Relaxed structures: Rb2ZrCl4Br2

Films of Rb2ZrCl4Br2 with (101) faces were cut to different thicknesses. Each has the bulk's composition, and bare surfaces. Indices refer to the conventional cell of the ordered crystal (I4/m). The in-plane lattice was held at the bulk's, and all atoms relaxed.

Rb2ZrCl4Br2 (I4/m), relaxed in HSE06 (VASP):
{"group": "I4/m", "cell": {"a": 7.427, "c": 10.853}, "sites": [["Br", "4e", 0, 0, 0.2438], ["Cl", "8h", 0.1851, 0.2746, 0], ["Rb", "4d", 0, 0.5, 0.25], ["Zr", "2a", 0, 0, 0]]}

The (101) surface of Rb2ZrCl4Br2 (I4/m), 6.0 Å film, relaxed in HSE06 (VASP):
9
Lattice="7.444 0 0 -3.722 6.5879 0 0 0 16.2898" pbc="T T F"
Br 3.999 0.304 6.538
Cl 5.227 3.72 6.718
Cl 1.77 3.138 6.836
Rb 0.086 0.189 7.014
Zr 3.722 2.385 8.145
Rb -0.086 4.582 9.275
Cl 5.674 1.633 9.454
Cl 2.217 1.05 9.572
Br 3.446 4.467 9.752

The (101) surface of Rb2ZrCl4Br2 (I4/m), 6.0 Å film, relaxed in PBEsol (GPAW):
9
Lattice="7.2148 0 0 -3.6074 6.3876 0 0 0 16.2898" pbc="T T F"
Br 3.805 0.234 6.546
Cl 5.165 3.572 6.723
Cl 1.705 3.139 6.826
Rb 0.078 0.182 6.985
Zr 3.607 2.313 8.145
Rb -0.078 4.444 9.304
Cl 5.509 1.487 9.464
Cl 2.05 1.054 9.567
Br 3.41 4.392 9.744

The (101) surface of Rb2ZrCl4Br2 (I4/m), 6.0 Å film, relaxed in r2SCAN (VASP):
9
Lattice="7.2856 0 0 -3.6428 6.4763 0 0 0 16.2898" pbc="T T F"
Br 3.811 0.25 6.532
Cl 5.23 3.594 6.719
Cl 1.739 3.208 6.823
Rb 0.074 0.179 6.948
Zr 3.643 2.345 8.145
Rb -0.074 4.511 9.342
Cl 5.547 1.482 9.467
Cl 2.055 1.096 9.57
Br 3.475 4.44 9.758

The (101) surface of Rb2ZrCl4Br2 (I4/m), 11.9 Å film, relaxed in HSE06 (VASP):
18
Lattice="7.444 0 0 -3.722 6.5879 0 0 0 22.2439" pbc="T T F"
Br 3.734 0.432 6.335
Cl -1.972 3.617 6.754
Cl 1.936 3.582 6.761
Rb 0.001 0.168 6.929
Zr 3.718 2.448 8.001
Cl 2.015 1.307 9.394
Cl 5.445 1.339 9.389
Rb -0.008 4.76 9.562
Br 3.704 4.466 9.747
Br 0.018 2.69 12.497
Rb 3.73 2.397 12.682
Cl 1.707 5.85 12.85
Cl -1.723 5.817 12.855
Zr 0.005 4.708 14.243
Rb -0.001 0.401 15.315
Cl -1.75 3.54 15.49
Cl 1.786 3.574 15.483
Br 3.71 0.136 15.909

The (101) surface of Rb2ZrCl4Br2 (I4/m), 11.9 Å film, relaxed in PBEsol (GPAW):
18
Lattice="7.2148 0 0 -3.6074 6.3876 0 0 0 22.2439" pbc="T T F"
Br 3.616 0.354 6.451
Cl -1.837 3.504 6.818
Cl 1.846 3.498 6.821
Rb 0.009 0.217 6.991
Zr 3.615 2.387 8.083
Cl 1.911 1.29 9.494
Cl 5.323 1.293 9.489
Rb 0.007 4.604 9.611
Br 3.613 4.422 9.78
Br -0.006 2.516 12.464
Rb 3.601 2.335 12.633
Cl 1.696 5.648 12.749
Cl -1.716 5.645 12.755
Zr -0.007 4.552 14.16
Rb -0.009 0.334 15.253
Cl -1.77 3.434 15.426
Cl 1.762 3.441 15.423
Br 3.599 0.197 15.793

The (101) surface of Rb2ZrCl4Br2 (I4/m), 11.9 Å film, relaxed in r2SCAN (VASP):
18
Lattice="7.2856 0 0 -3.6428 6.4763 0 0 0 22.2439" pbc="T T F"
Br 3.65 0.349 6.433
Cl -1.867 3.527 6.773
Cl 1.863 3.515 6.777
Rb 0.006 0.231 6.934
Zr 3.646 2.414 8.059
Cl 1.932 1.315 9.484
Cl 5.369 1.325 9.479
Rb 0.001 4.665 9.603
Br 3.642 4.478 9.746
Br 0.001 2.557 12.498
Rb 3.641 2.37 12.641
Cl -1.726 5.71 12.764
Cl 1.71 5.72 12.76
Zr -0.003 4.621 14.185
Rb -0.006 0.328 15.31
Cl -1.776 3.508 15.471
Cl 1.78 3.52 15.467
Br 3.635 0.21 15.811

The (101) surface of Rb2ZrCl4Br2 (I4/m), 17.9 Å film, relaxed in HSE06 (VASP):
27
Lattice="7.444 0 0 -3.722 6.5879 0 0 0 28.1979" pbc="T T F"
Br 3.951 0.338 6.389
Cl 5.251 3.759 6.475
Cl 1.766 3.247 6.727
Rb 0.14 0.266 6.858
Zr 3.765 2.461 7.913
Cl 5.704 1.692 9.241
Cl 2.287 1.21 9.474
Br 3.592 4.56 9.549
Rb -0.028 4.665 9.47
Cl 1.325 5.961 12.401
Rb 3.71 2.507 12.54
Br 0.035 2.592 12.599
Cl -2.071 5.504 12.989
Zr 0 4.771 14.099
Cl 2.071 4.037 15.209
Br 3.687 0.362 15.599
Rb 0.012 0.447 15.658
Cl -1.325 3.581 15.797
Br 3.852 4.982 18.649
Cl 1.435 1.743 18.724
Rb 0.028 4.876 18.727
Cl 5.462 1.262 18.957
Zr -0.043 0.493 20.285
Rb 3.582 2.688 21.34
Cl -1.766 6.295 21.471
Cl 2.193 5.783 21.723
Br -0.229 2.616 21.809

The (101) surface of Rb2ZrCl4Br2 (I4/m), 17.9 Å film, relaxed in PBEsol (GPAW):
27
Lattice="7.2148 0 0 -3.6074 6.3876 0 0 0 28.1979" pbc="T T F"
Br 3.799 0.237 6.549
Cl -1.998 3.587 6.649
Cl 1.723 3.2 6.856
Rb 0.143 0.232 6.98
Zr 3.671 2.355 8.071
Cl 5.554 1.52 9.417
Cl 2.141 1.172 9.615
Rb 0.001 4.503 9.588
Br 3.55 4.454 9.685
Cl 1.42 5.766 12.46
Rb 3.599 2.427 12.591
Br 0.016 2.462 12.599
Cl -1.997 5.428 12.925
Zr 0 4.626 14.099
Cl 1.997 3.823 15.273
Rb 0.008 0.437 15.607
Br 3.591 0.403 15.599
Cl -1.42 3.485 15.738
Br 3.665 4.797 18.513
Cl 1.467 1.693 18.583
Rb -0.001 4.749 18.61
Cl 5.268 1.344 18.781
Zr -0.063 0.509 20.127
Rb 3.464 2.632 21.218
Cl -1.723 6.051 21.342
Cl 1.998 5.665 21.549
Br -0.192 2.627 21.649

The (101) surface of Rb2ZrCl4Br2 (I4/m), 17.9 Å film, relaxed in r2SCAN (VASP):
27
Lattice="7.2856 0 0 -3.6428 6.4763 0 0 0 28.1979" pbc="T T F"
Br 3.814 0.257 6.494
Cl -2.013 3.613 6.597
Cl 1.75 3.257 6.793
Rb 0.129 0.24 6.904
Zr 3.697 2.392 8.026
Cl 5.584 1.539 9.387
Cl 2.144 1.209 9.573
Br 3.584 4.512 9.641
Rb -0.006 4.583 9.557
Cl 1.467 5.842 12.484
Br 0.035 2.518 12.582
Rb 3.65 2.467 12.586
Cl -1.983 5.515 12.882
Zr 0 4.69 14.099
Cl 1.983 3.865 15.316
Rb -0.007 0.437 15.612
Br 3.608 0.386 15.616
Cl -1.467 3.538 15.713
Cl 1.499 1.695 18.625
Rb 0.006 4.797 18.641
Br 3.702 4.868 18.557
Cl 5.344 1.365 18.811
Zr -0.055 0.512 20.172
Rb 3.514 2.664 21.294
Cl -1.75 6.124 21.405
Cl 2.013 5.767 21.601
Br -0.171 2.647 21.703
